Relaxed structures from a DFT study of an adlayer of NH on Si-terminated hexagonal MoSi2(10-11)

They can include metastable forms and reference structures, such as a clean host or a free molecule. Learned potentials proposed many of the starting structures, and made any amorphous part.

A slab (H14Mo18N14Si42), relaxed in rev-vdW-DF2 with the first 27 atoms held:
88
Lattice="10.3614 0 0 -1.1248 10.3002 0 0 0 22.5" pbc="T T F"
Si 4.466 0.665 6
Si 9.451 2.389 6.018
Si 7.545 4.098 6
Si 2.169 5.822 6.018
Si 0.262 7.532 6
Si 5.248 9.255 6.018
Si 1.502 1.751 6.596
Si 4.58 5.184 6.596
Si 7.659 8.617 6.596
Si 7.383 1.099 7.139
Mo 5.476 2.832 7.148
Si 0.1 4.532 7.139
Mo 8.555 6.265 7.148
Si 3.179 7.965 7.139
Mo 1.273 9.699 7.148
Mo 9.818 0.487 7.717
Mo 2.536 3.92 7.717
Mo 5.614 7.354 7.717
Si 3.408 1.566 8.296
Mo 8.417 3.292 8.287
Si 6.487 4.999 8.296
Mo 1.134 6.726 8.287
Si -0.796 8.433 8.296
Mo 4.213 10.159 8.287
Si 0.491 2.657 8.839
Si 3.57 6.09 8.839
Si 6.649 9.524 8.839
Si 1.405 0.366 9.345
Si 4.48 3.793 9.346
Si 7.56 7.237 9.308
Si 6.385 2.134 9.376
Si 9.417 5.506 9.388
Si 2.149 8.956 9.407
Si 1.459 4.903 10.049
Si 4.556 8.267 10.046
Si 8.713 1.465 10.054
Si 4.253 0.827 10.465
Si 0.067 7.716 10.535
Mo 2.396 2.568 10.617
Si 7.36 4.19 10.576
Mo 5.375 5.932 10.699
Mo 8.477 9.39 10.735
Mo 6.628 0.174 11.05
Mo 2.461 7.064 11.067
Mo 9.772 3.576 11.154
Mo 8.335 6.412 11.494
Si 0.269 1.193 11.569
Mo 5.3 3.001 11.569
Mo 1.105 9.933 11.632
Si 6.493 8.043 11.705
Si 3.343 4.656 11.766
Si 3.487 9.29 12.116
Si 0.43 5.88 12.23
N 6.726 1.76 12.452
Si 1.302 2.89 12.798
Si 8.173 2.685 12.912
N 5.996 9.298 12.939
Si 4.507 6.378 13.101
N 3.486 7.812 13.13
Si 3.465 1.78 13.223
N 0.398 4.323 13.168
Si 6.982 5.373 13.193
Si -0.917 8.432 13.186
Si 7.557 10.074 13.214
N 3.876 0.106 13.293
N -0.695 6.706 13.334
H 6.282 1.503 13.352
N 3.332 5.118 13.52
N 0.58 9.132 13.557
N 4.736 2.794 13.674
H 5.393 9.072 13.741
H 2.718 7.847 13.815
H 2.447 5.443 13.918
N 8.721 1.353 13.956
H 4.293 3.68 13.998
N 7.619 3.974 14.018
H -0.256 4.315 13.961
H 2.325 9.915 14.089
H 0.416 9.99 14.106
N 1.994 2.101 14.186
N 5.835 6.197 14.223
H 9.354 6.289 14.214
N 8.296 8.991 14.354
H 9.546 1.47 14.553
H 7.029 3.592 14.77
H 2.159 2.652 15.036
H 5.679 5.918 15.194
H 8.639 9.3 15.265

A slab (H15Mo18N15Si42), relaxed in rev-vdW-DF2 with the first 27 atoms held:
90
Lattice="10.3614 0 0 -1.1248 10.3002 0 0 0 22.5" pbc="T T F"
Si 4.466 0.665 6
Si 9.451 2.389 6.018
Si 7.545 4.098 6
Si 2.169 5.822 6.018
Si 0.262 7.532 6
Si 5.248 9.255 6.018
Si 1.502 1.751 6.596
Si 4.58 5.184 6.596
Si 7.659 8.617 6.596
Si 7.383 1.099 7.139
Mo 5.476 2.832 7.148
Si 0.1 4.532 7.139
Mo 8.555 6.265 7.148
Si 3.179 7.965 7.139
Mo 1.273 9.699 7.148
Mo 9.818 0.487 7.717
Mo 2.536 3.92 7.717
Mo 5.614 7.354 7.717
Si 3.408 1.566 8.296
Mo 8.417 3.292 8.287
Si 6.487 4.999 8.296
Mo 1.134 6.726 8.287
Si -0.796 8.433 8.296
Mo 4.213 10.159 8.287
Si 0.491 2.657 8.839
Si 3.57 6.09 8.839
Si 6.649 9.524 8.839
Si 7.593 7.202 9.324
Si 1.399 0.335 9.396
Si 6.357 2.181 9.4
Si 4.456 3.827 9.401
Si 9.43 5.494 9.428
Si 2.144 8.936 9.4
Si 8.649 1.458 10.028
Si 1.421 4.875 9.959
Si 4.567 8.304 9.998
Si 4.222 0.81 10.481
Mo 5.471 6.009 10.477
Mo 8.484 9.405 10.584
Mo 2.367 2.544 10.67
Si 7.388 4.205 10.657
Si 0.129 7.645 10.668
Mo 6.581 0.21 11.059
Mo 2.576 7.074 11.073
Mo 9.775 3.477 11.165
Si 0.187 1.144 11.541
Mo 8.472 6.397 11.585
Si 6.568 8.021 11.576
Mo 5.3 3.152 11.653
Mo 1.145 9.889 11.744
Si 3.045 4.71 11.782
Si 3.54 9.233 12.142
N 6.654 1.743 12.577
Si 0.107 5.308 12.689
N 1.773 5.78 12.702
N 6.087 9.244 12.845
Si 4.881 6.29 12.887
Si 3.872 1.749 13.004
Si 8.189 2.492 12.957
N 1.042 0.915 13.098
Si 1.59 2.605 13.096
N 4.169 4.681 13.145
Si 6.999 4.905 13.051
N 3.761 7.67 13.079
Si 7.682 9.924 13.114
Si -0.862 7.942 13.338
N 3.949 0.027 13.375
N 0.259 3.688 13.427
H 6.346 1.301 13.451
H 1.362 7.86 13.483
N 0.695 8.633 13.458
H 2.12 5.952 13.654
H 5.496 9.014 13.654
N 9.528 6.269 13.837
H 0.762 0.345 13.902
N 8.695 1.14 13.973
H 3.902 4.264 14.049
H 3.213 7.695 13.951
N 7.854 3.79 14.123
N 6.117 6.068 14.111
H 9.927 3.53 14.173
H 2.283 9.956 14.167
N 2.889 2.491 14.288
H 6.719 6.873 14.336
N 8.387 8.844 14.292
H 8.937 5.813 14.54
H 9.429 1.283 14.666
H 7.307 3.506 14.944
H 2.708 1.946 15.137
H 8.682 9.173 15.214

A slab (H15Mo18N15Si42), relaxed in rev-vdW-DF2 with the first 27 atoms held:
90
Lattice="10.3614 0 0 -1.1248 10.3002 0 0 0 22.5" pbc="T T F"
Si 4.466 0.665 6
Si 9.451 2.389 6.018
Si 7.545 4.098 6
Si 2.169 5.822 6.018
Si 0.262 7.532 6
Si 5.248 9.255 6.018
Si 1.502 1.751 6.596
Si 4.58 5.184 6.596
Si 7.659 8.617 6.596
Si 7.383 1.099 7.139
Mo 5.476 2.832 7.148
Si 0.1 4.532 7.139
Mo 8.555 6.265 7.148
Si 3.179 7.965 7.139
Mo 1.273 9.699 7.148
Mo 9.818 0.487 7.717
Mo 2.536 3.92 7.717
Mo 5.614 7.354 7.717
Si 3.408 1.566 8.296
Mo 8.417 3.292 8.287
Si 6.487 4.999 8.296
Mo 1.134 6.726 8.287
Si -0.796 8.433 8.296
Mo 4.213 10.159 8.287
Si 0.491 2.657 8.839
Si 3.57 6.09 8.839
Si 6.649 9.524 8.839
Si 1.387 0.365 9.316
Si 4.467 3.78 9.343
Si 7.578 7.258 9.291
Si 6.375 2.135 9.37
Si 9.424 5.524 9.437
Si 2.122 8.956 9.402
Si 1.462 4.875 10.033
Si 4.568 8.286 10.005
Si 8.704 1.451 10.067
Si 4.234 0.831 10.446
Si 7.364 4.171 10.545
Mo 2.385 2.533 10.632
Mo 5.342 5.907 10.741
Si 0.076 7.638 10.676
Mo 8.452 9.391 10.671
Mo 2.551 7.056 11.009
Mo 6.596 0.184 11.055
Mo 9.775 3.553 11.163
Mo 8.25 6.444 11.509
Si 0.29 1.202 11.559
Mo 5.289 3.022 11.567
Mo 1.053 9.915 11.567
Si 6.44 8.079 11.676
Si 3.294 4.631 11.765
Si 3.442 9.368 12.119
N 0.927 6.651 12.243
N 6.712 1.763 12.44
Si 8.142 2.738 12.919
Si -0.153 5.391 12.881
N 5.99 9.325 12.929
Si 6.745 5.359 13.048
H 0.969 7.425 12.961
Si 3.189 1.796 13.097
Si 0.936 3.131 13.102
Si 4.444 6.425 13.093
N 3.477 7.879 13.103
N 3.682 0.115 13.243
Si 7.519 10.159 13.236
H 6.236 1.518 13.328
Si 9.176 8.275 13.252
N 0.4 8.938 13.366
N 3.293 5.164 13.483
N 4.553 2.701 13.584
N 9.159 6.576 13.691
H 5.387 9.082 13.726
H 2.696 7.885 13.774
H 4.203 3.614 13.938
N 7.331 3.971 13.901
H 2.395 5.422 13.891
N 8.653 1.421 13.995
N 1.776 1.992 14.143
H 0.369 9.675 14.085
H 2.232 9.975 14.109
N 0.519 4.437 14.172
N 5.792 6.303 14.181
N 8.199 9.086 14.423
H 8.548 6.296 14.462
H 9.477 1.541 14.592
H 6.653 3.551 14.553
H 1.935 2.33 15.099
H 0.871 4.702 15.095
H 5.698 6.048 15.167
H 8.662 9.443 15.262

A slab (H15Mo18N15Si42), relaxed in rev-vdW-DF2 with the first 27 atoms held:
90
Lattice="10.3614 0 0 -1.1248 10.3002 0 0 0 22.5" pbc="T T F"
Si 4.466 0.665 6
Si 9.451 2.389 6.018
Si 7.545 4.098 6
Si 2.169 5.822 6.018
Si 0.262 7.532 6
Si 5.248 9.255 6.018
Si 1.502 1.751 6.596
Si 4.58 5.184 6.596
Si 7.659 8.617 6.596
Si 7.383 1.099 7.139
Mo 5.476 2.832 7.148
Si 0.1 4.532 7.139
Mo 8.555 6.265 7.148
Si 3.179 7.965 7.139
Mo 1.273 9.699 7.148
Mo 9.818 0.487 7.717
Mo 2.536 3.92 7.717
Mo 5.614 7.354 7.717
Si 3.408 1.566 8.296
Mo 8.417 3.292 8.287
Si 6.487 4.999 8.296
Mo 1.134 6.726 8.287
Si -0.796 8.433 8.296
Mo 4.213 10.159 8.287
Si 0.491 2.657 8.839
Si 3.57 6.09 8.839
Si 6.649 9.524 8.839
Si 1.389 0.363 9.337
Si 4.507 3.807 9.328
Si 7.568 7.259 9.292
Si 6.388 2.149 9.383
Si 9.393 5.519 9.442
Si 2.116 8.962 9.407
Si 1.449 4.869 10.02
Si 4.548 8.339 10.025
Si 8.707 1.449 10.082
Si 4.231 0.809 10.471
Mo 2.399 2.529 10.622
Si 7.332 4.194 10.634
Mo 5.37 6.024 10.569
Si 0.032 7.624 10.667
Mo 8.46 9.383 10.672
Mo 2.531 7.086 10.988
Mo 6.602 0.215 11.069
Mo 9.784 3.548 11.157
Mo 8.246 6.422 11.492
Si 0.309 1.2 11.573
Mo 5.294 3.026 11.566
Si 3.346 4.669 11.611
Mo 1.066 9.905 11.6
Si 6.434 8.081 11.659
N 0.861 6.647 12.213
Si 3.448 9.332 12.154
N 6.779 1.797 12.507
Si -0.146 5.319 12.871
H 0.958 7.403 12.947
N 6.005 9.34 12.922
Si 8.279 2.664 12.999
Si 1.09 3.14 13.027
Si 4.55 6.39 13.01
Si 3.428 1.876 13.085
N 3.614 7.874 13.185
Si 7.589 10.05 13.208
N 3.792 0.17 13.29
N 3.233 5.216 13.299
Si 9.208 8.174 13.299
H 6.375 1.439 13.39
N 0.411 8.902 13.415
H 2.352 5.624 13.606
Si 5.981 4.125 13.688
N 9.113 6.457 13.654
H 5.388 9.128 13.717
N 4.595 2.985 13.925
H 2.888 7.851 13.914
N 8.846 1.296 13.968
N 1.991 2.079 14.086
H 3.898 3.779 14.079
N 0.589 4.395 14.14
N 7.563 3.749 14.208
H 0.383 9.617 14.156
H 2.301 10.088 14.169
N 5.577 5.741 14.286
H 8.436 6.096 14.329
N 8.158 8.934 14.436
H 9.697 1.382 14.53
H 6.428 6.27 14.5
H 1.061 4.711 14.993
H 2.087 2.379 15.062
H 7.846 3.672 15.184
H 8.577 9.295 15.296

A slab (H15Mo18N15Si42), relaxed in rev-vdW-DF2 with the first 27 atoms held:
90
Lattice="10.3614 0 0 -1.1248 10.3002 0 0 0 22.5" pbc="T T F"
Si 4.466 0.665 6
Si 9.451 2.389 6.018
Si 7.545 4.098 6
Si 2.169 5.822 6.018
Si 0.262 7.532 6
Si 5.248 9.255 6.018
Si 1.502 1.751 6.596
Si 4.58 5.184 6.596
Si 7.659 8.617 6.596
Si 7.383 1.099 7.139
Mo 5.476 2.832 7.148
Si 0.1 4.532 7.139
Mo 8.555 6.265 7.148
Si 3.179 7.965 7.139
Mo 1.273 9.699 7.148
Mo 9.818 0.487 7.717
Mo 2.536 3.92 7.717
Mo 5.614 7.354 7.717
Si 3.408 1.566 8.296
Mo 8.417 3.292 8.287
Si 6.487 4.999 8.296
Mo 1.134 6.726 8.287
Si -0.796 8.433 8.296
Mo 4.213 10.159 8.287
Si 0.491 2.657 8.839
Si 3.57 6.09 8.839
Si 6.649 9.524 8.839
Si 1.394 0.366 9.342
Si 4.463 3.79 9.348
Si 7.577 7.245 9.288
Si 6.367 2.129 9.365
Si 9.432 5.51 9.405
Si 2.136 8.954 9.407
Si 8.7 1.464 10.038
Si 4.555 8.27 10.011
Si 1.446 4.933 10.123
Si 4.223 0.825 10.461
Si 7.348 4.171 10.538
Si 0.08 7.684 10.596
Mo 2.371 2.563 10.659
Mo 5.379 5.914 10.706
Mo 8.452 9.409 10.664
Mo 6.602 0.17 11.034
Mo 2.52 7.094 11.102
Mo 9.738 3.577 11.168
Mo 8.318 6.454 11.499
Si 0.231 1.179 11.564
Mo 5.288 2.986 11.563
Mo 1.07 9.921 11.618
Si 6.468 8.073 11.652
Si 3.362 4.635 11.792
Si 3.486 9.325 12.115
N 6.687 1.717 12.436
Si -0.06 5.612 12.682
N 1.33 6.551 12.728
Si 8.101 2.671 12.86
Si 1.238 2.787 12.879
N 6.02 9.317 12.902
Si 6.845 5.3 13.026
Si 4.544 6.367 13.098
N 3.616 7.851 13.116
Si 3.425 1.744 13.247
Si 7.561 10.12 13.192
N 3.787 0.055 13.3
H 6.245 1.47 13.34
H 1.182 7.387 13.334
Si 9.241 8.254 13.265
N 0.164 4.04 13.441
N 0.434 8.967 13.412
N 3.407 5.092 13.543
N 4.717 2.727 13.682
N 9.217 6.559 13.716
H 5.42 9.072 13.7
H 2.492 5.502 13.792
H 2.878 7.844 13.832
N 8.693 1.395 13.934
N 7.486 3.946 13.919
H 4.293 3.624 14.009
H 0.357 9.721 14.112
H 2.297 9.885 14.134
H 9.863 3.837 14.203
N 5.91 6.246 14.168
N 1.985 2.018 14.252
N 8.222 9.066 14.401
H 9.511 1.52 14.537
H 8.595 6.241 14.463
H 6.819 3.556 14.599
H 2.16 2.601 15.079
H 5.799 5.959 15.143
H 8.65 9.422 15.257

A slab (H17Mo18N17Si42), relaxed in rev-vdW-DF2 with the first 27 atoms held:
94
Lattice="10.3614 0 0 -1.1248 10.3002 0 0 0 22.5" pbc="T T F"
Si 4.466 0.665 6
Si 9.451 2.389 6.018
Si 7.545 4.098 6
Si 2.169 5.822 6.018
Si 0.262 7.532 6
Si 5.248 9.255 6.018
Si 1.502 1.751 6.596
Si 4.58 5.184 6.596
Si 7.659 8.617 6.596
Si 7.383 1.099 7.139
Mo 5.476 2.832 7.148
Si 0.1 4.532 7.139
Mo 8.555 6.265 7.148
Si 3.179 7.965 7.139
Mo 1.273 9.699 7.148
Mo 9.818 0.487 7.717
Mo 2.536 3.92 7.717
Mo 5.614 7.354 7.717
Si 3.408 1.566 8.296
Mo 8.417 3.292 8.287
Si 6.487 4.999 8.296
Mo 1.134 6.726 8.287
Si -0.796 8.433 8.296
Mo 4.213 10.159 8.287
Si 0.491 2.657 8.839
Si 3.57 6.09 8.839
Si 6.649 9.524 8.839
Si 4.513 3.8 9.247
Si 1.412 0.359 9.265
Si 6.361 2.096 9.427
Si 9.412 5.554 9.406
Si 7.558 7.252 9.358
Si 2.166 8.946 9.386
Si 1.354 4.931 10.126
Si 8.649 1.531 10.228
Si 4.471 8.408 10.279
Mo 2.404 2.554 10.407
Mo 5.399 6.065 10.507
Mo 8.532 9.511 10.513
Si 4.21 0.736 10.607
Si 7.203 4.203 10.671
Si -0.069 7.623 10.687
Mo 9.675 3.67 11.109
Mo 6.592 0.22 11.246
Mo 2.33 7.084 11.165
Si 3.425 4.782 11.394
Si 0.48 1.321 11.501
Mo 5.094 3.027 11.531
Mo 1.095 9.922 11.534
Mo 8.306 6.407 11.671
Si 6.609 8.155 11.691
N 9.762 5.162 12.595
N 2.276 8.61 12.629
N 6.414 1.893 12.693
N 0.528 2.663 12.709
N 3.203 5.804 12.833
N 6.487 9.457 12.942
Si 7.987 2.662 12.962
Si 4.815 6.459 12.979
Si 8.097 10.148 13.04
Si 0.836 6.011 13.078
Si 3.823 9.316 13.05
N 3.464 2.763 13.264
H -0.186 2.282 13.432
H 9.425 4.676 13.449
H 1.731 8.345 13.479
Si 3.048 0.989 13.611
H 5.957 1.549 13.557
H 2.82 5.49 13.748
N 8.903 1.395 13.813
Si 1.786 3.116 13.85
H 6.027 9.313 13.843
Si 7.315 5.466 13.899
Si 8.972 7.534 13.945
N 4.496 7.923 13.913
H 4.079 3.136 14.011
N 5.583 5.352 14.077
N 7.92 3.852 14.247
N 0.33 7.211 14.24
N 4.457 0.212 14.267
N 1.446 4.716 14.349
N 8.879 9.252 14.302
H -0.548 9.603 14.53
H 5.112 8.013 14.724
H 8.769 1.298 14.824
N 1.965 1.715 14.87
H 5.224 5.356 15.04
N 7.973 6.619 15.039
H 7.93 3.529 15.217
H 0.897 4.794 15.21
H 0.65 7.121 15.207
H 4.626 0.125 15.269
H 1.168 1.238 15.296
H 8.042 6.571 16.058

A slab (H17Mo18N17Si42), relaxed in rev-vdW-DF2 with the first 27 atoms held:
94
Lattice="10.3614 0 0 -1.1248 10.3002 0 0 0 22.5" pbc="T T F"
Si 4.466 0.665 6
Si 9.451 2.389 6.018
Si 7.545 4.098 6
Si 2.169 5.822 6.018
Si 0.262 7.532 6
Si 5.248 9.255 6.018
Si 1.502 1.751 6.596
Si 4.58 5.184 6.596
Si 7.659 8.617 6.596
Si 7.383 1.099 7.139
Mo 5.476 2.832 7.148
Si 0.1 4.532 7.139
Mo 8.555 6.265 7.148
Si 3.179 7.965 7.139
Mo 1.273 9.699 7.148
Mo 9.818 0.487 7.717
Mo 2.536 3.92 7.717
Mo 5.614 7.354 7.717
Si 3.408 1.566 8.296
Mo 8.417 3.292 8.287
Si 6.487 4.999 8.296
Mo 1.134 6.726 8.287
Si -0.796 8.433 8.296
Mo 4.213 10.159 8.287
Si 0.491 2.657 8.839
Si 3.57 6.09 8.839
Si 6.649 9.524 8.839
Si 4.512 3.802 9.25
Si 1.412 0.363 9.264
Si 6.359 2.095 9.43
Si 9.416 5.549 9.404
Si 7.564 7.249 9.351
Si 2.163 8.946 9.386
Si 1.358 4.93 10.13
Si 8.647 1.529 10.231
Si 4.468 8.409 10.273
Mo 2.403 2.557 10.408
Mo 5.402 6.075 10.513
Mo 8.536 9.512 10.508
Si 4.205 0.738 10.601
Si 7.202 4.202 10.675
Si -0.067 7.621 10.68
Mo 9.677 3.665 11.109
Mo 6.588 0.207 11.249
Mo 2.33 7.086 11.166
Si 3.433 4.793 11.409
Si 0.47 1.32 11.508
Mo 5.087 3.026 11.533
Mo 1.084 9.927 11.532
Mo 8.316 6.396 11.663
Si 6.631 8.156 11.654
N 9.767 5.156 12.594
N 2.257 8.621 12.621
N 6.405 1.886 12.691
N 0.513 2.657 12.722
N 3.218 5.825 12.846
N 6.478 9.41 12.939
Si 7.982 2.646 12.962
Si 4.838 6.488 12.991
Si 3.813 9.327 13.023
Si 0.839 6.013 13.071
Si 8.069 10.127 13.052
N 3.451 2.751 13.268
H -0.195 2.272 13.445
H 9.424 4.668 13.444
H 1.711 8.356 13.473
Si 3.013 0.979 13.631
H 5.953 1.559 13.559
N 8.886 1.376 13.819
H 2.826 5.494 13.751
H 5.991 9.086 13.796
Si 1.776 3.118 13.854
Si 7.322 5.457 13.901
Si 8.98 7.523 13.944
N 4.562 7.978 13.898
H 4.065 3.133 14.013
N 5.589 5.35 14.072
N 7.91 3.836 14.243
N 0.346 7.219 14.233
N 4.382 0.152 14.278
N 1.449 4.723 14.348
N 8.869 9.237 14.305
H -0.561 9.598 14.532
H 8.721 1.271 14.825
H 4.178 7.824 14.836
N 1.946 1.73 14.887
H 5.241 5.336 15.039
N 8.017 6.58 15.04
H 4.838 0.36 15.166
H 8.054 3.545 15.213
H 0.891 4.801 15.203
H 0.634 7.092 15.207
H 1.153 1.261 15.328
H 7.994 6.606 16.06

A slab (H17Mo18N17Si42), relaxed in rev-vdW-DF2 with the first 27 atoms held:
94
Lattice="10.3614 0 0 -1.1248 10.3002 0 0 0 22.5" pbc="T T F"
Si 4.466 0.665 6
Si 9.451 2.389 6.018
Si 7.545 4.098 6
Si 2.169 5.822 6.018
Si 0.262 7.532 6
Si 5.248 9.255 6.018
Si 1.502 1.751 6.596
Si 4.58 5.184 6.596
Si 7.659 8.617 6.596
Si 7.383 1.099 7.139
Mo 5.476 2.832 7.148
Si 0.1 4.532 7.139
Mo 8.555 6.265 7.148
Si 3.179 7.965 7.139
Mo 1.273 9.699 7.148
Mo 9.818 0.487 7.717
Mo 2.536 3.92 7.717
Mo 5.614 7.354 7.717
Si 3.408 1.566 8.296
Mo 8.417 3.292 8.287
Si 6.487 4.999 8.296
Mo 1.134 6.726 8.287
Si -0.796 8.433 8.296
Mo 4.213 10.159 8.287
Si 0.491 2.657 8.839
Si 3.57 6.09 8.839
Si 6.649 9.524 8.839
Si 1.437 0.373 9.241
Si 4.518 3.819 9.253
Si 7.574 7.227 9.312
Si 6.298 2.034 9.406
Si 9.44 5.53 9.351
Si 2.153 8.941 9.387
Si 8.677 1.462 10.153
Si 1.37 4.922 10.169
Si 4.446 8.387 10.205
Mo 2.44 2.588 10.494
Si 7.272 4.128 10.49
Mo 8.576 9.429 10.549
Si 4.219 0.713 10.6
Mo 5.421 6.095 10.618
Si -0.062 7.549 10.608
Mo 9.675 3.671 11.088
Mo 6.613 0.167 11.192
Mo 2.29 7.089 11.219
Si 0.429 1.428 11.404
Si 3.477 4.843 11.44
Mo 5.159 3.001 11.457
Mo 0.97 9.93 11.514
Mo 8.23 6.292 11.567
Si 6.592 8.211 11.591
Si 7.516 2.131 12.461
N 9.621 5.143 12.619
N 2.259 8.713 12.595
N 0.118 2.53 12.82
Si 6.498 4.984 12.796
N 2.84 2.737 12.864
N 3.203 5.847 12.92
N 9.12 9.516 12.911
Si 3.756 9.587 12.946
N 6.432 9.363 12.956
Si 0.653 6.078 13.095
Si 4.684 6.736 13.127
H -0.438 10.152 13.184
H 3.634 3.283 13.264
N 6.498 3.309 13.313
H 9.704 2.204 13.42
H 9.175 4.769 13.466
N 7.989 7.094 13.541
H 1.82 8.47 13.492
Si 2.767 1.033 13.564
H 2.708 5.468 13.747
H 5.761 8.966 13.679
Si 1.395 3.116 13.848
Si 7.699 10.108 13.848
N 8.272 1.412 13.988
N 4.4 8.239 13.976
Si 9.13 8.14 14.121
N 4.243 0.408 14.172
H 6.033 3.044 14.188
N 5.684 5.744 14.161
H 7.271 6.759 14.193
N 1.231 4.746 14.323
N 0.241 7.312 14.364
H 4.839 0.888 14.846
H 8.421 1.973 14.829
N 1.823 1.81 14.898
H 3.994 8.176 14.913
H 5.311 5.223 14.955
H 0.969 7.639 15
N 8.405 9.311 15.243
H 1.052 4.964 15.304
H 1.225 1.313 15.559
H 7.909 9.051 16.095

A slab (H18Mo18N18Si42), relaxed in rev-vdW-DF2 with the first 27 atoms held:
96
Lattice="10.3614 0 0 -1.1248 10.3002 0 0 0 22.5" pbc="T T F"
Si 4.466 0.665 6
Si 9.451 2.389 6.018
Si 7.545 4.098 6
Si 2.169 5.822 6.018
Si 0.262 7.532 6
Si 5.248 9.255 6.018
Si 1.502 1.751 6.596
Si 4.58 5.184 6.596
Si 7.659 8.617 6.596
Si 7.383 1.099 7.139
Mo 5.476 2.832 7.148
Si 0.1 4.532 7.139
Mo 8.555 6.265 7.148
Si 3.179 7.965 7.139
Mo 1.273 9.699 7.148
Mo 9.818 0.487 7.717
Mo 2.536 3.92 7.717
Mo 5.614 7.354 7.717
Si 3.408 1.566 8.296
Mo 8.417 3.292 8.287
Si 6.487 4.999 8.296
Mo 1.134 6.726 8.287
Si -0.796 8.433 8.296
Mo 4.213 10.159 8.287
Si 0.491 2.657 8.839
Si 3.57 6.09 8.839
Si 6.649 9.524 8.839
Si 1.438 0.354 9.251
Si 4.502 3.811 9.273
Si 7.572 7.231 9.303
Si 6.322 2.061 9.37
Si 9.452 5.537 9.361
Si 2.14 8.907 9.373
Si 8.678 1.452 10.116
Si 1.392 4.914 10.201
Si 4.415 8.437 10.259
Si 4.205 0.691 10.536
Mo 2.441 2.549 10.546
Si 7.261 4.168 10.467
Mo 5.376 6.091 10.633
Si -0.056 7.566 10.623
Mo 8.553 9.425 10.563
Mo 9.641 3.664 11.09
Mo 6.605 0.286 11.206
Mo 2.302 7.084 11.258
Si 0.424 1.411 11.415
Mo 5.226 2.945 11.458
Si 3.501 4.766 11.536
Mo 1.002 9.918 11.535
Mo 8.203 6.321 11.556
Si 6.52 8.209 11.565
Si 7.649 2.295 12.396
N 9.561 5.144 12.618
N 2.197 8.671 12.702
N 0.068 2.536 12.807
Si 6.438 5.053 12.767
N 5.25 0.581 12.946
N 6.313 9.377 12.9
N 8.952 9.508 12.882
N 3.156 5.831 12.954
N 2.714 2.593 13.066
Si 0.577 6.091 13.107
H -0.579 10.13 13.11
Si 4.592 6.766 13.184
N 6.547 3.382 13.278
H 9.68 2.166 13.414
H 3.598 3.035 13.364
H 1.5 8.371 13.412
H 9.104 4.782 13.463
N 7.903 7.09 13.537
H 5.522 9.132 13.505
H 5.804 1.024 13.698
Si 3.326 9.526 13.69
Si 2.399 0.931 13.845
H 2.639 5.466 13.771
Si 7.569 10.115 13.832
Si 1.268 3.149 13.913
N 8.214 1.441 13.969
Si 9.024 8.16 14.105
H 6.115 3.112 14.167
N 5.642 5.772 14.176
H 7.223 6.718 14.208
N 1.118 4.789 14.348
N 0.164 7.376 14.331
N 4.218 8.137 14.258
H 8.373 1.965 14.834
H 5.242 5.196 14.919
N 2.309 10.272 14.88
N 1.423 1.854 15.041
H 0.851 7.681 15.024
H 4.827 8.152 15.079
N 8.279 9.32 15.227
H 1.091 5.035 15.338
H 0.723 1.43 15.65
H 3.736 0.341 15.782
H 7.823 9.072 16.104

A slab (H18Mo18N18Si42), relaxed in rev-vdW-DF2 with the first 27 atoms held:
96
Lattice="10.3614 0 0 -1.1248 10.3002 0 0 0 22.5" pbc="T T F"
Si 4.466 0.665 6
Si 9.451 2.389 6.018
Si 7.545 4.098 6
Si 2.169 5.822 6.018
Si 0.262 7.532 6
Si 5.248 9.255 6.018
Si 1.502 1.751 6.596
Si 4.58 5.184 6.596
Si 7.659 8.617 6.596
Si 7.383 1.099 7.139
Mo 5.476 2.832 7.148
Si 0.1 4.532 7.139
Mo 8.555 6.265 7.148
Si 3.179 7.965 7.139
Mo 1.273 9.699 7.148
Mo 9.818 0.487 7.717
Mo 2.536 3.92 7.717
Mo 5.614 7.354 7.717
Si 3.408 1.566 8.296
Mo 8.417 3.292 8.287
Si 6.487 4.999 8.296
Mo 1.134 6.726 8.287
Si -0.796 8.433 8.296
Mo 4.213 10.159 8.287
Si 0.491 2.657 8.839
Si 3.57 6.09 8.839
Si 6.649 9.524 8.839
Si 1.435 0.353 9.254
Si 4.504 3.809 9.279
Si 7.573 7.229 9.295
Si 6.326 2.064 9.376
Si 9.448 5.541 9.365
Si 2.138 8.913 9.37
Si 8.679 1.449 10.117
Si 1.392 4.913 10.187
Si 4.405 8.434 10.257
Si 4.211 0.699 10.541
Si 7.252 4.188 10.474
Mo 2.44 2.547 10.553
Mo 5.36 6.083 10.641
Si -0.06 7.573 10.622
Mo 8.555 9.427 10.557
Mo 9.64 3.656 11.078
Mo 6.612 0.276 11.207
Mo 2.296 7.091 11.245
Si 0.424 1.402 11.426
Mo 5.238 2.948 11.469
Si 3.491 4.757 11.531
Si 6.509 8.206 11.51
Mo 1.01 9.918 11.538
Mo 8.203 6.344 11.553
Si 7.657 2.303 12.386
N 9.557 5.142 12.591
N 2.191 8.669 12.705
N 0.057 2.537 12.807
Si 6.475 5.121 12.832
N 5.269 0.569 12.947
N 3.101 5.823 12.933
N 6.32 9.319 12.909
N 8.931 9.454 12.872
N 2.706 2.589 13.071
Si 0.576 6.086 13.072
H -0.582 10.048 13.11
Si 4.536 6.742 13.199
N 6.591 3.422 13.268
H 9.672 2.164 13.416
H 3.584 3.031 13.39
H 9.101 4.804 13.447
H 1.499 8.354 13.431
H 5.512 9.093 13.499
H 5.824 1.01 13.699
H 2.613 5.429 13.75
N 7.9 6.874 13.741
Si 3.318 9.529 13.689
Si 7.566 10.098 13.819
Si 2.384 0.929 13.853
Si 1.253 3.148 13.913
N 8.211 1.424 13.956
H 6.975 7.227 13.98
Si 8.994 8.092 14.095
H 6.132 3.182 14.152
N 5.49 5.677 14.184
N 0.196 7.411 14.247
N 1.054 4.784 14.345
N 4.202 8.132 14.262
H 8.362 1.941 14.828
N 2.319 10.293 14.879
N 1.411 1.857 15.043
H 5.941 5.884 15.076
H 4.736 8.131 15.133
H 0.637 7.395 15.168
N 8.249 9.272 15.206
H 1.317 5.046 15.298
H 0.717 1.444 15.665
H 3.762 0.382 15.766
H 7.794 9.037 16.086
